Relaxed structures from a DFT study of a C vacancy near the interface of SiO2 on 4H-SiC(11-20)

They can include metastable forms and reference structures, such as a clean host or a free molecule. Learned potentials proposed many of the starting structures, and made any amorphous part.

A periodic cell (C79H4O57Si106, charge +1, net moment 1 μB), relaxed in r2SCAN:
246
Lattice="10.6618 0 0 0 10.0772 0 0.455 0.5969 26.1351" pbc="T T T"
C 8.104 2.128 0.518
Si 2.804 0.171 0.612
C 2.825 2.093 0.582
C 6.419 9.534 0.608
Si 8.12 0.226 0.704
Si 4.572 5.203 0.711
C 4.552 7.092 0.654
C 10.05 7.236 0.737
Si 6.343 7.638 0.654
C 1.085 9.528 0.749
Si 1.021 2.649 0.763
Si 6.331 2.739 0.761
C 0.934 4.545 0.776
C 6.337 4.61 0.81
Si 9.922 5.367 0.777
Si 1.174 7.684 0.881
Si 9.021 2.745 2.128
Si 0.125 0.188 2.215
Si 5.448 0.166 2.152
Si 3.699 2.684 2.177
C 3.685 4.567 2.236
C 7.271 7.123 2.218
Si 3.72 7.728 2.241
Si 9.047 7.787 2.226
C 3.675 9.632 2.19
C 9.014 9.674 2.225
C 0.12 2.072 2.26
C 5.463 2.054 2.254
C 9.028 4.636 2.266
Si 1.912 5.178 2.282
Si 7.25 5.239 2.299
C 1.983 7.049 2.369
Si 2.802 0.183 3.738
Si 8.128 0.211 3.75
C 2.795 2.075 3.737
C 8.134 2.104 3.719
C 6.357 9.631 3.721
Si 1.013 2.696 3.788
Si 6.352 2.698 3.775
C 1.018 4.578 3.819
C 6.35 4.588 3.811
Si 4.579 5.215 3.774
Si 9.911 5.228 3.801
C 4.613 7.115 3.77
C 9.917 7.131 3.783
Si 1.037 7.736 3.815
Si 6.381 7.748 3.756
C 1.028 9.625 3.761
Si 0.133 0.186 5.298
Si 5.466 0.183 5.276
C 0.128 2.076 5.326
C 5.464 2.076 5.314
Si 3.685 2.699 5.284
Si 9.017 2.71 5.286
C 3.688 4.589 5.317
C 9.02 4.596 5.334
Si 1.914 5.219 5.336
Si 7.243 5.223 5.33
C 1.926 7.115 5.349
C 7.257 7.12 5.309
Si 3.705 7.741 5.297
Si 9.025 7.751 5.31
C 3.69 9.629 5.289
C 9.014 9.641 5.299
Si 2.799 0.186 6.825
Si 8.127 0.189 6.834
C 2.794 2.079 6.832
C 8.126 2.083 6.84
Si 6.348 2.702 6.849
Si 4.58 5.22 6.848
C 4.596 7.116 6.835
Si 6.371 7.744 6.837
C 1.02 9.634 6.849
C 6.353 9.631 6.831
Si 1.017 2.705 6.857
C 1.022 4.592 6.881
C 6.354 4.592 6.869
Si 9.909 5.224 6.862
C 9.918 7.122 6.859
Si 1.025 7.748 6.856
Si 10.783 0.2 8.374
C 5.455 2.077 8.394
C 10.784 2.092 8.409
Si 3.679 2.701 8.367
Si 9.006 2.708 8.386
C 3.686 4.588 8.393
C 9.02 4.599 8.405
Si 1.916 5.218 8.409
Si 7.242 5.221 8.399
C 1.936 7.113 8.394
C 7.263 7.118 8.392
Si 3.706 7.744 8.351
Si 9.044 7.749 8.39
C 3.683 9.63 8.374
C 9.015 9.634 8.384
Si 5.46 10.261 8.369
C 2.782 2.081 9.904
C 8.111 2.074 9.928
Si 6.334 2.697 9.937
C 6.345 4.586 9.941
Si 4.569 5.21 9.926
Si 9.912 5.222 9.938
C 4.581 7.103 9.883
Si 6.368 7.742 9.914
Si 1.081 7.808 9.886
C 6.337 9.629 9.92
C 1.011 9.666 9.926
Si 2.791 10.275 9.903
Si 8.116 10.258 9.916
Si 1.007 2.697 9.96
C 1.025 4.607 9.969
C 9.974 7.12 9.958
Si 3.648 2.68 11.443
C 7.271 7.107 11.443
Si 3.688 7.771 11.362
C 5.43 2.079 11.486
C 10.76 2.077 11.522
Si 8.986 2.689 11.469
C 3.673 4.581 11.477
C 9.02 4.579 11.466
Si 7.24 5.208 11.471
Si 9.043 7.741 11.466
C 3.662 9.633 11.451
C 8.995 9.623 11.459
Si 5.439 10.265 11.456
Si 10.765 10.259 11.471
Si 1.884 5.142 11.561
C 2.718 2.026 12.925
C 4.583 7.041 12.867
Si 6.355 7.742 12.942
C 8.065 2.042 13.001
Si 6.311 2.689 13.049
C 6.354 4.574 13.027
Si 4.572 5.161 13.02
Si 9.916 5.199 12.996
C 9.934 7.085 13.007
C 0.995 9.573 12.989
C 6.284 9.629 12.99
Si 2.754 10.227 12.996
Si 8.064 10.223 12.991
Si 0.994 2.688 13.086
C 1.04 4.576 13.112
Si 1.029 7.697 13.076
Si 3.839 7.677 14.397
Si 3.551 2.584 14.456
Si 8.949 2.709 14.46
C 9.008 4.591 14.5
Si 7.259 5.287 14.511
C 7.227 7.147 14.494
C 2.062 7.175 14.54
Si 8.987 7.686 14.546
C 3.7 9.513 14.485
C 8.964 9.537 14.467
Si 10.673 10.183 14.52
C 5.339 2.033 14.576
C 10.696 2.001 14.6
C 3.706 4.488 14.607
Si 1.973 5.291 14.643
Si 5.431 10.216 14.59
H 8.482 9.92 15.376
H 2.845 2.068 15.643
O 4.739 7.246 15.721
O 3.041 9.464 15.812
O 6.179 9.452 15.839
O 5.448 2.68 15.892
O 0.936 5.05 15.868
O 6.412 4.997 15.874
Si 9.985 5.292 15.945
O 9.666 6.904 15.862
O 0.538 9.436 15.867
O 8.427 2.308 15.976
O 0.313 2.401 15.999
Si 4.967 4.272 16.019
Si 6.274 7.806 15.986
Si 1.771 8.395 15.987
Si 9.658 2.771 16.964
O 9.569 4.392 17.235
O 4.327 4.611 17.443
O 6.927 7.465 17.429
O 1.643 7.575 17.352
O 9.668 2.027 18.356
Si 7.153 8.105 18.926
Si 4.537 4.275 19.009
Si 1.718 7.778 18.962
O 8.598 8.853 18.967
O 5.844 9.04 19.131
O 3.296 8.035 19.201
O 3.972 2.812 19.298
O 0.613 8.905 19.34
O 6.109 4.309 19.352
O 3.712 10.428 19.619
O 1.39 6.462 19.849
Si 9.3 2.09 19.932
O 3.744 5.328 19.913
Si 4.398 9.014 19.852
Si 9.82 9.188 20.005
O 7.749 2.438 20.153
O 7.181 7.069 20.155
Si 3.287 1.732 20.256
O 1.693 1.967 20.256
O 9.667 0.636 20.483
Si 6.864 3.686 20.648
O 10.157 3.188 20.741
Si 2.456 5.694 20.814
Si 0.982 2.96 21.316
O 7.732 4.852 21.332
O 1.743 4.381 21.404
O 9.717 8.369 21.384
O 4.591 8.629 21.406
Si 7.166 6.335 21.601
O 5.784 3.241 21.739
O 3.704 1.77 21.813
O 3.005 6.606 22.039
O 5.646 6.339 22.172
Si 4.404 7.356 22.389
Si 4.992 2.202 22.668
O 8.099 6.992 22.747
O 1.006 2.287 22.797
Si 8.984 8.342 22.819
O 5.902 0.922 22.979
O 7.995 9.577 23.127
Si 7.195 0.663 23.914
O 8.078 2.03 23.923
O 4.415 7.897 23.908
O 4.538 2.902 24.04
O 10.043 3.781 24.047
O 10.133 8.277 23.965
Si 0.857 3.133 24.165
O 2.223 4.023 24.339
O 7.591 4.568 24.432
Si 8.644 3.31 24.737
Si 3.64 3.675 25.117
Si 3.965 8.361 25.374
Si 10.305 8.987 25.399
O 6.476 10.477 25.375
O 4.317 5.105 25.528
Si 7.77 5.805 25.497
O 7.452 7.43 25.462
O 0.972 9.962 25.522
O 3.874 10.001 25.477
O 9.153 10.124 25.522
O 0.757 2.459 25.64
H 6.013 2.889 25.737
O 9.379 5.661 25.678
O 2.477 7.751 25.704
H 1.916 5.539 26.041

A periodic cell (C79H4O57Si106, charge +3, net moment 1 μB), relaxed in r2SCAN:
246
Lattice="10.6618 0 0 0 10.0772 0 0.455 0.5969 26.1351" pbc="T T T"
C 8.102 2.123 0.51
Si 2.838 0.197 0.592
C 2.83 2.101 0.571
C 4.548 7.089 0.643
Si 6.343 7.631 0.643
C 6.43 9.524 0.59
Si 8.12 0.233 0.699
Si 1.023 2.634 0.736
Si 6.328 2.734 0.744
Si 4.572 5.198 0.694
C 10.036 7.223 0.738
C 1.077 9.567 0.701
C 0.928 4.536 0.763
C 6.335 4.606 0.794
Si 9.908 5.335 0.771
Si 1.152 7.602 0.874
Si 5.456 0.162 2.141
Si 9.012 2.725 2.115
C 0.127 2.044 2.24
C 5.463 2.049 2.244
Si 3.701 2.682 2.17
C 3.684 4.569 2.225
C 7.262 7.109 2.213
Si 3.729 7.727 2.229
Si 9.026 7.771 2.238
C 3.673 9.628 2.176
C 9.005 9.656 2.225
Si 0.099 0.16 2.257
C 9.025 4.617 2.259
Si 1.909 5.159 2.269
Si 7.241 5.224 2.288
C 1.981 7.058 2.367
Si 2.807 0.178 3.733
C 2.798 2.068 3.73
C 8.135 2.091 3.712
C 6.352 9.62 3.715
Si 8.118 0.201 3.756
Si 1.019 2.68 3.779
Si 6.35 2.688 3.767
C 1.015 4.568 3.804
C 6.347 4.577 3.802
Si 4.577 5.207 3.767
Si 9.905 5.212 3.795
C 4.605 7.107 3.765
C 9.911 7.116 3.778
Si 1.027 7.724 3.825
Si 6.374 7.737 3.753
C 1.029 9.611 3.763
Si 0.128 0.177 5.304
Si 5.464 0.174 5.273
C 0.129 2.065 5.317
C 5.465 2.065 5.308
Si 3.688 2.689 5.28
Si 9.015 2.698 5.28
C 3.687 4.579 5.309
C 9.017 4.584 5.326
Si 1.915 5.202 5.327
Si 7.239 5.211 5.323
C 1.921 7.1 5.349
C 7.248 7.109 5.305
Si 3.7 7.731 5.296
Si 9.016 7.738 5.308
C 3.686 9.618 5.284
C 9.011 9.628 5.297
Si 2.8 0.176 6.824
Si 8.123 0.18 6.833
C 2.796 2.067 6.828
C 8.127 2.071 6.834
Si 6.348 2.691 6.844
Si 4.58 5.208 6.841
C 4.583 7.105 6.839
Si 6.358 7.734 6.833
C 6.349 9.62 6.829
Si 1.021 2.69 6.851
C 1.021 4.579 6.869
C 6.353 4.58 6.862
Si 9.906 5.21 6.853
C 9.909 7.109 6.855
Si 1.016 7.737 6.852
C 1.019 9.621 6.851
C 5.458 2.067 8.391
C 10.789 2.072 8.408
Si 3.683 2.686 8.364
Si 9.005 2.693 8.381
C 3.689 4.577 8.387
C 9.02 4.583 8.393
Si 1.921 5.202 8.388
Si 7.241 5.208 8.39
C 1.927 7.101 8.411
C 7.245 7.105 8.386
Si 3.701 7.739 8.359
Si 9.015 7.74 8.374
C 3.682 9.619 8.375
C 9.01 9.623 8.385
Si 5.461 10.253 8.369
Si 10.78 10.256 8.376
Si 0.981 7.774 9.843
C 2.786 2.062 9.906
C 8.116 2.071 9.927
Si 6.339 2.689 9.934
C 1.026 4.597 9.942
C 6.355 4.579 9.937
Si 4.587 5.198 9.914
Si 9.899 5.205 9.925
C 4.57 7.094 9.899
C 9.925 7.103 9.941
Si 6.372 7.738 9.918
C 6.337 9.622 9.921
Si 2.795 10.25 9.907
Si 8.116 10.257 9.92
Si 1.011 2.676 9.952
C 1.015 9.625 9.95
Si 3.664 2.664 11.442
C 7.271 7.109 11.449
Si 3.777 7.74 11.433
C 5.438 2.069 11.488
C 10.769 2.087 11.518
Si 8.99 2.695 11.469
C 3.701 4.577 11.467
C 9.028 4.586 11.462
Si 1.931 5.079 11.482
Si 7.246 5.208 11.471
Si 9.034 7.752 11.467
C 3.65 9.598 11.465
C 8.998 9.63 11.463
Si 5.448 10.253 11.463
Si 10.763 10.269 11.484
C 2.734 2.042 12.927
C 4.623 7.033 12.912
C 8.079 2.055 13.002
C 6.371 4.575 13.025
Si 4.596 5.153 13.034
Si 9.931 5.229 12.982
C 9.952 7.116 12.998
Si 6.386 7.75 12.965
C 0.993 9.634 13.016
C 6.295 9.635 12.998
Si 2.764 10.244 13.016
Si 8.074 10.239 13.002
Si 1.015 2.717 13.072
Si 6.325 2.691 13.055
C 1.077 4.651 13.055
Si 0.999 7.802 13.156
Si 3.86 7.698 14.426
Si 3.566 2.596 14.469
Si 8.96 2.743 14.459
C 9.032 4.621 14.487
Si 7.279 5.3 14.512
C 2.074 7.208 14.536
C 7.251 7.162 14.506
C 3.716 9.532 14.498
C 8.979 9.568 14.484
Si 10.678 10.241 14.549
C 5.354 2.044 14.582
C 10.716 2.06 14.604
C 3.72 4.501 14.607
Si 1.999 5.322 14.627
Si 9.003 7.714 14.564
Si 5.449 10.229 14.607
H 8.482 9.943 15.389
H 2.85 2.076 15.647
O 4.757 7.258 15.739
O 0.951 5.056 15.828
O 3.07 9.476 15.828
O 6.198 9.461 15.847
O 5.455 2.693 15.895
O 6.43 5.005 15.868
Si 10.005 5.315 15.941
O 9.704 6.931 15.857
O 0.565 9.485 15.88
O 8.44 2.341 15.969
O 0.326 2.439 16
Si 4.984 4.286 16.031
Si 6.293 7.816 16.008
Si 1.785 8.431 16.012
Si 9.665 2.8 16.971
O 9.586 4.423 17.229
O 1.648 7.58 17.35
O 4.34 4.631 17.445
O 6.954 7.464 17.436
O 9.67 2.044 18.352
Si 7.171 8.109 18.936
Si 4.547 4.274 19.011
Si 1.733 7.774 18.968
O 8.617 8.853 18.966
O 5.859 9.04 19.126
O 3.314 8.021 19.19
O 3.987 2.805 19.274
O 6.12 4.311 19.349
O 0.635 8.908 19.341
O 3.712 10.418 19.603
O 1.399 6.456 19.846
Si 4.409 9.011 19.842
Si 9.303 2.091 19.931
O 3.752 5.316 19.923
Si 9.84 9.192 19.999
Si 3.29 1.729 20.228
O 1.698 1.976 20.23
O 7.752 2.429 20.154
O 7.199 7.075 20.166
O 9.683 0.639 20.477
Si 6.873 3.683 20.643
O 10.158 3.192 20.739
Si 2.46 5.687 20.815
Si 0.987 2.96 21.296
O 7.742 4.845 21.335
O 1.744 4.38 21.414
O 9.735 8.373 21.383
O 4.6 8.627 21.398
Si 7.177 6.327 21.601
O 5.792 3.242 21.74
O 3.701 1.771 21.791
O 3.011 6.602 22.041
O 5.66 6.338 22.181
Si 4.412 7.351 22.372
Si 4.988 2.197 22.642
O 1.009 2.278 22.782
O 8.115 6.979 22.754
Si 8.991 8.332 22.802
O 5.892 0.91 22.962
O 8.01 9.565 23.144
Si 7.184 0.657 23.887
O 8.077 2.016 23.918
O 4.415 7.893 23.899
O 4.534 2.884 24.029
O 10.145 8.265 23.964
Si 0.86 3.13 24.138
O 10.046 3.779 24.05
O 2.217 4.029 24.338
O 7.589 4.559 24.422
Si 8.641 3.301 24.713
Si 3.644 3.678 25.087
Si 3.975 8.359 25.356
Si 10.262 8.939 25.401
O 6.483 10.464 25.362
O 4.314 5.106 25.515
Si 7.765 5.802 25.474
O 7.461 7.432 25.458
O 3.863 9.998 25.466
O 9.219 10.156 25.53
O 0.772 2.432 25.614
O 1.003 9.929 25.573
H 6.012 2.877 25.722
O 9.377 5.671 25.662
O 2.466 7.766 25.692
H 1.906 5.518 26.019

A periodic cell (C79H4O57Si106, charge +4), relaxed in r2SCAN:
246
Lattice="10.6618 0 0 0 10.0772 0 0.455 0.5969 26.1351" pbc="T T T"
C 8.092 2.131 0.508
Si 2.812 0.192 0.588
C 2.817 2.102 0.568
C 4.541 7.094 0.644
Si 6.334 7.621 0.635
C 6.409 9.534 0.574
Si 8.129 0.24 0.696
Si 1.011 2.645 0.73
Si 6.319 2.738 0.735
Si 4.559 5.202 0.684
C 10.038 7.231 0.734
C 1.072 9.543 0.72
C 0.923 4.545 0.762
C 6.325 4.61 0.787
Si 9.905 5.355 0.757
Si 1.157 7.649 0.877
Si 5.445 0.17 2.145
Si 9.008 2.733 2.114
Si 0.109 0.177 2.236
C 0.115 2.063 2.242
C 5.453 2.055 2.243
Si 3.686 2.684 2.158
C 3.677 4.571 2.224
C 7.264 7.12 2.208
Si 3.722 7.726 2.227
Si 9.035 7.776 2.227
C 3.667 9.629 2.175
C 9.007 9.668 2.225
C 9.02 4.628 2.253
Si 1.898 5.17 2.264
Si 7.233 5.228 2.277
C 1.981 7.053 2.369
Si 2.806 0.181 3.737
C 2.793 2.071 3.73
C 8.13 2.096 3.712
C 6.351 9.624 3.708
Si 8.119 0.206 3.755
Si 1.013 2.688 3.774
Si 6.345 2.694 3.762
C 1.012 4.571 3.807
C 6.345 4.582 3.798
Si 4.569 5.21 3.761
Si 9.902 5.219 3.789
C 4.605 7.109 3.765
C 9.912 7.121 3.776
Si 1.031 7.727 3.822
Si 6.373 7.738 3.751
C 1.029 9.617 3.755
Si 0.13 0.18 5.303
Si 5.463 0.175 5.277
C 0.127 2.066 5.318
C 5.463 2.065 5.307
Si 3.686 2.693 5.275
Si 9.014 2.703 5.277
C 3.687 4.581 5.309
C 9.017 4.587 5.325
Si 1.914 5.207 5.325
Si 7.238 5.216 5.318
C 7.25 7.111 5.303
Si 3.702 7.732 5.297
Si 9.019 7.739 5.306
C 3.689 9.619 5.286
C 9.013 9.63 5.293
C 1.923 7.103 5.351
Si 2.802 0.176 6.826
Si 8.126 0.18 6.835
C 2.797 2.067 6.828
C 8.129 2.071 6.835
Si 1.023 2.693 6.848
Si 6.352 2.694 6.84
Si 4.581 5.21 6.839
C 4.586 7.106 6.84
Si 6.361 7.734 6.834
C 1.021 9.622 6.849
C 6.354 9.62 6.827
C 1.023 4.581 6.868
C 6.355 4.581 6.86
Si 9.908 5.214 6.851
C 9.911 7.111 6.854
Si 1.019 7.738 6.852
C 5.461 2.066 8.39
C 10.791 2.073 8.408
Si 3.686 2.688 8.361
Si 9.01 2.696 8.379
C 3.692 4.577 8.387
C 9.023 4.583 8.393
Si 1.924 5.204 8.387
Si 7.245 5.21 8.388
C 1.93 7.102 8.411
C 7.248 7.106 8.387
Si 3.705 7.739 8.361
Si 9.018 7.74 8.374
C 3.686 9.619 8.376
C 9.014 9.623 8.385
Si 5.464 10.253 8.37
Si 10.783 10.258 8.377
Si 0.983 7.774 9.841
C 2.788 2.062 9.905
C 8.12 2.07 9.928
Si 6.345 2.692 9.929
C 1.03 4.599 9.943
C 6.359 4.58 9.937
Si 4.59 5.2 9.912
Si 9.903 5.206 9.925
C 4.574 7.095 9.901
C 9.929 7.103 9.942
Si 6.376 7.737 9.92
C 6.342 9.621 9.922
Si 2.799 10.25 9.909
Si 8.12 10.256 9.922
Si 1.014 2.68 9.95
C 1.019 9.625 9.95
Si 3.667 2.669 11.437
Si 3.779 7.738 11.435
C 5.438 2.067 11.485
C 10.773 2.087 11.519
Si 8.994 2.698 11.468
C 3.705 4.579 11.467
C 9.033 4.586 11.463
Si 1.935 5.088 11.482
Si 7.252 5.209 11.469
C 7.276 7.108 11.451
Si 9.04 7.752 11.469
C 3.654 9.598 11.467
C 9.003 9.63 11.464
Si 5.451 10.25 11.465
Si 10.768 10.268 11.486
C 2.74 2.043 12.926
C 4.629 7.035 12.915
C 8.079 2.052 13.008
Si 6.327 2.694 13.038
C 6.374 4.572 13.027
Si 4.6 5.155 13.033
Si 9.937 5.232 12.985
C 9.958 7.117 13.001
Si 6.393 7.746 12.969
C 0.999 9.635 13.017
C 6.302 9.633 13
Si 2.77 10.245 13.017
Si 8.082 10.236 13.006
Si 1.016 2.723 13.072
C 1.083 4.654 13.056
Si 1.004 7.804 13.161
Si 3.87 7.695 14.435
Si 3.556 2.607 14.465
Si 8.965 2.746 14.465
C 9.039 4.622 14.489
Si 7.288 5.298 14.514
C 2.083 7.215 14.54
C 7.256 7.158 14.511
C 3.72 9.54 14.508
C 8.984 9.568 14.488
C 5.357 2.038 14.606
C 10.722 2.061 14.605
C 3.727 4.503 14.609
Si 2.002 5.327 14.631
Si 9.009 7.713 14.57
Si 5.472 10.216 14.614
Si 10.685 10.241 14.553
H 8.491 9.944 15.395
H 2.859 2.081 15.653
O 4.764 7.253 15.745
O 0.958 5.057 15.831
O 3.079 9.483 15.827
O 5.49 2.692 15.875
O 6.439 4.992 15.869
Si 10.012 5.315 15.949
O 9.713 6.931 15.86
O 0.574 9.491 15.883
O 6.209 9.452 15.855
O 8.445 2.339 15.97
O 0.33 2.441 15.996
Si 4.985 4.297 16.035
Si 6.303 7.807 16.021
Si 1.791 8.435 16.024
Si 9.669 2.796 16.979
O 9.59 4.42 17.232
O 4.337 4.612 17.446
O 6.962 7.447 17.442
O 1.657 7.58 17.354
O 9.672 2.034 18.352
Si 7.174 8.1 18.945
Si 4.543 4.263 19.021
Si 1.733 7.769 18.979
O 8.618 8.845 18.964
O 5.857 9.027 19.119
O 3.314 8.014 19.198
O 3.978 2.796 19.273
O 6.117 4.301 19.349
O 0.634 8.902 19.343
O 3.717 10.411 19.606
O 1.396 6.448 19.849
Si 4.412 9.002 19.846
Si 9.303 2.082 19.934
O 3.749 5.312 19.922
Si 9.838 9.184 20.001
Si 3.284 1.718 20.23
O 1.692 1.962 20.23
O 7.75 2.42 20.151
O 7.199 7.069 20.177
O 9.68 0.63 20.48
Si 6.872 3.674 20.643
O 10.156 3.186 20.738
Si 2.458 5.68 20.819
Si 0.985 2.951 21.295
O 7.74 4.834 21.337
O 1.747 4.368 21.415
O 9.725 8.36 21.38
O 4.61 8.618 21.401
Si 7.176 6.316 21.609
O 5.793 3.23 21.741
O 3.692 1.767 21.793
O 3.011 6.595 22.043
O 5.66 6.327 22.191
Si 4.413 7.343 22.374
Si 4.978 2.194 22.643
O 1.001 2.271 22.783
O 8.115 6.964 22.766
Si 8.989 8.319 22.803
O 5.878 0.904 22.973
O 7.998 9.55 23.143
Si 7.181 0.649 23.873
O 8.07 2.007 23.925
O 4.416 7.891 23.901
O 4.53 2.883 24.031
O 10.035 3.78 24.037
O 10.141 8.266 23.962
Si 0.849 3.126 24.133
O 2.205 4.027 24.337
O 7.573 4.554 24.418
Si 8.634 3.304 24.7
Si 3.631 3.679 25.08
Si 3.958 8.362 25.349
Si 10.283 8.957 25.39
O 6.481 10.466 25.369
O 4.304 5.106 25.511
Si 7.759 5.803 25.459
O 7.448 7.432 25.452
O 3.862 10.002 25.466
O 9.184 10.135 25.532
O 0.748 2.447 25.619
O 0.972 9.962 25.555
H 6.003 2.865 25.719
O 9.366 5.667 25.66
O 2.462 7.765 25.698
H 1.902 5.533 26.02

A periodic cell (C79H4O57Si106), relaxed in r2SCAN:
246
Lattice="10.6618 0 0 0 10.0772 0 0.455 0.5969 26.1351" pbc="T T T"
C 8.107 2.119 0.523
Si 2.805 0.16 0.623
C 2.827 2.083 0.587
C 6.421 9.524 0.613
Si 8.122 0.216 0.712
Si 4.574 5.193 0.72
C 4.551 7.083 0.658
C 10.05 7.227 0.744
Si 6.344 7.628 0.662
Si 1.023 2.64 0.773
Si 6.333 2.729 0.769
C 0.937 4.537 0.785
C 6.34 4.601 0.817
Si 9.924 5.358 0.788
C 1.086 9.519 0.76
Si 1.173 7.675 0.902
Si 9.024 2.736 2.139
Si 0.127 0.178 2.23
Si 5.449 0.155 2.162
Si 3.7 2.674 2.187
C 3.688 4.559 2.242
C 7.27 7.113 2.224
Si 9.047 7.777 2.238
C 3.675 9.622 2.198
C 9.014 9.665 2.231
C 5.465 2.043 2.259
C 0.123 2.063 2.267
C 9.031 4.627 2.273
Si 1.914 5.17 2.297
Si 7.252 5.229 2.31
Si 3.72 7.718 2.255
C 1.982 7.041 2.391
C 2.797 2.065 3.743
C 8.137 2.095 3.724
C 6.357 9.621 3.726
Si 2.802 0.173 3.753
Si 8.128 0.201 3.761
Si 1.016 2.688 3.801
Si 6.354 2.687 3.785
C 1.022 4.571 3.829
C 6.353 4.577 3.816
Si 4.581 5.204 3.786
Si 9.914 5.22 3.812
C 4.61 7.105 3.783
C 9.915 7.122 3.792
Si 1.036 7.728 3.849
Si 6.379 7.737 3.769
C 1.027 9.617 3.774
Si 0.134 0.177 5.318
Si 5.463 0.17 5.287
C 0.134 2.07 5.335
C 5.467 2.063 5.317
Si 3.688 2.687 5.296
Si 9.021 2.701 5.297
C 3.693 4.578 5.322
C 9.026 4.588 5.339
Si 7.248 5.212 5.34
C 7.253 7.109 5.316
Si 3.698 7.729 5.322
Si 9.026 7.741 5.326
C 3.687 9.617 5.298
C 9.013 9.633 5.305
Si 1.92 5.214 5.354
C 1.919 7.111 5.391
Si 2.796 0.17 6.845
Si 8.122 0.179 6.844
C 2.798 2.063 6.837
C 8.13 2.073 6.842
Si 6.351 7.726 6.85
C 6.347 9.615 6.834
Si 1.026 2.705 6.871
Si 6.352 2.687 6.859
C 1.039 4.596 6.889
C 6.362 4.576 6.871
Si 4.584 5.204 6.861
Si 9.923 5.22 6.871
C 4.573 7.1 6.857
C 9.916 7.116 6.868
Si 1.024 7.744 6.934
C 1.015 9.63 6.867
Si 10.777 0.204 8.392
C 5.463 2.054 8.395
C 10.796 2.099 8.413
Si 3.684 2.676 8.38
Si 9.02 2.702 8.391
C 3.698 4.564 8.394
C 9.044 4.586 8.403
Si 1.93 5.236 8.434
Si 7.266 5.202 8.399
C 7.249 7.097 8.378
Si 3.687 7.719 8.406
Si 9.014 7.739 8.388
C 3.678 9.606 8.386
C 9.005 9.629 8.383
Si 5.453 10.236 8.38
C 1.902 7.132 8.528
C 2.796 2.041 9.912
C 8.128 2.061 9.927
Si 6.351 2.656 9.943
C 6.394 4.546 9.934
Si 4.631 5.155 9.915
Si 9.939 5.227 9.939
C 4.614 7.046 9.886
C 9.873 7.114 9.932
Si 6.364 7.709 9.913
C 6.335 9.593 9.916
C 0.974 9.689 9.935
Si 2.77 10.219 9.922
Si 8.11 10.247 9.922
Si 1.033 2.719 9.968
C 1.075 4.629 9.976
Si 0.928 7.826 10.108
Si 3.701 2.625 11.438
C 7.257 7.092 11.445
Si 3.672 7.486 11.429
C 5.456 1.992 11.485
C 10.77 2.124 11.513
Si 9.001 2.706 11.465
C 3.804 4.468 11.463
C 9.047 4.587 11.457
Si 2.128 5.248 11.469
Si 7.269 5.195 11.468
Si 9.002 7.741 11.462
C 3.605 9.475 11.455
C 8.99 9.631 11.459
Si 5.413 10.171 11.458
Si 10.755 10.317 11.477
Si 0.953 7.843 12.83
C 2.743 2.018 12.91
C 4.673 6.977 12.913
C 8.095 2.046 13.002
Si 6.338 2.656 13.043
Si 1.039 2.755 13.046
C 6.414 4.54 13.029
C 1.126 4.679 13.007
Si 4.643 5.107 13.022
Si 9.971 5.254 12.955
C 9.894 7.129 12.998
Si 6.384 7.716 12.964
C 6.294 9.602 12.995
C 0.951 9.691 13.016
Si 2.74 10.211 12.982
Si 8.07 10.228 12.992
Si 3.566 2.578 14.443
Si 8.986 2.754 14.444
C 2.042 7.235 14.385
Si 3.845 7.672 14.362
C 9.068 4.629 14.473
Si 7.307 5.292 14.506
C 7.256 7.152 14.518
Si 9.007 7.72 14.543
C 3.712 9.512 14.459
C 8.969 9.578 14.483
Si 10.676 10.258 14.524
C 5.356 2.023 14.57
C 10.733 2.078 14.594
C 3.729 4.485 14.59
Si 2 5.357 14.55
Si 5.436 10.205 14.582
H 8.463 9.95 15.382
H 2.868 2.059 15.635
O 4.723 7.244 15.717
O 0.99 5.097 15.801
O 3.052 9.446 15.781
O 6.169 9.444 15.845
O 5.472 2.678 15.883
O 6.445 4.989 15.862
Si 10.044 5.341 15.908
O 9.714 6.949 15.856
Si 1.753 8.402 15.89
O 0.554 9.491 15.862
O 8.457 2.374 15.968
O 0.346 2.47 16.002
Si 4.992 4.271 15.992
Si 6.261 7.796 15.976
Si 9.688 2.843 16.949
O 9.627 4.464 17.219
O 1.659 7.575 17.27
O 4.364 4.604 17.43
O 6.901 7.455 17.433
O 9.668 2.1 18.346
Si 1.731 7.758 18.877
Si 7.144 8.102 18.914
Si 4.564 4.262 18.989
O 8.595 8.839 18.961
O 5.848 9.055 19.136
O 3.306 8.022 19.154
O 3.997 2.8 19.289
O 0.617 8.868 19.295
O 6.133 4.289 19.353
O 3.684 10.415 19.603
O 1.416 6.436 19.772
Si 4.389 9.008 19.827
Si 9.315 2.098 19.919
O 3.774 5.313 19.902
Si 9.836 9.176 19.972
O 7.168 7.068 20.149
Si 3.295 1.729 20.241
O 1.704 1.98 20.25
O 7.764 2.424 20.186
O 9.703 0.634 20.425
Si 6.875 3.678 20.658
O 10.162 3.185 20.757
Si 2.469 5.693 20.77
Si 0.993 2.969 21.312
O 7.73 4.857 21.34
O 1.749 4.393 21.384
O 9.736 8.387 21.374
O 4.573 8.63 21.387
Si 7.162 6.342 21.596
O 3.718 1.757 21.798
O 5.793 3.24 21.753
O 2.998 6.611 22.002
O 5.646 6.354 22.178
Si 4.391 7.362 22.376
Si 4.995 2.194 22.668
O 8.107 7.003 22.73
O 1.026 2.298 22.796
Si 8.997 8.349 22.807
O 5.906 0.915 22.984
O 8.008 9.584 23.119
Si 7.2 0.659 23.918
O 8.08 2.027 23.929
O 4.383 7.896 23.899
O 4.528 2.889 24.038
O 10.046 3.773 24.049
O 10.137 8.277 23.963
Si 0.864 3.134 24.169
O 2.227 4.027 24.346
O 7.597 4.564 24.437
Si 8.648 3.304 24.746
Si 3.642 3.666 25.124
Si 3.959 8.351 25.379
Si 10.307 8.978 25.405
O 6.481 10.465 25.377
O 4.326 5.093 25.532
Si 7.772 5.796 25.507
O 7.452 7.42 25.467
O 0.972 9.956 25.532
O 3.872 9.991 25.483
O 9.153 10.113 25.526
O 0.763 2.456 25.642
H 6.018 2.885 25.74
O 9.383 5.653 25.685
O 2.474 7.742 25.721
H 1.921 5.531 26.051
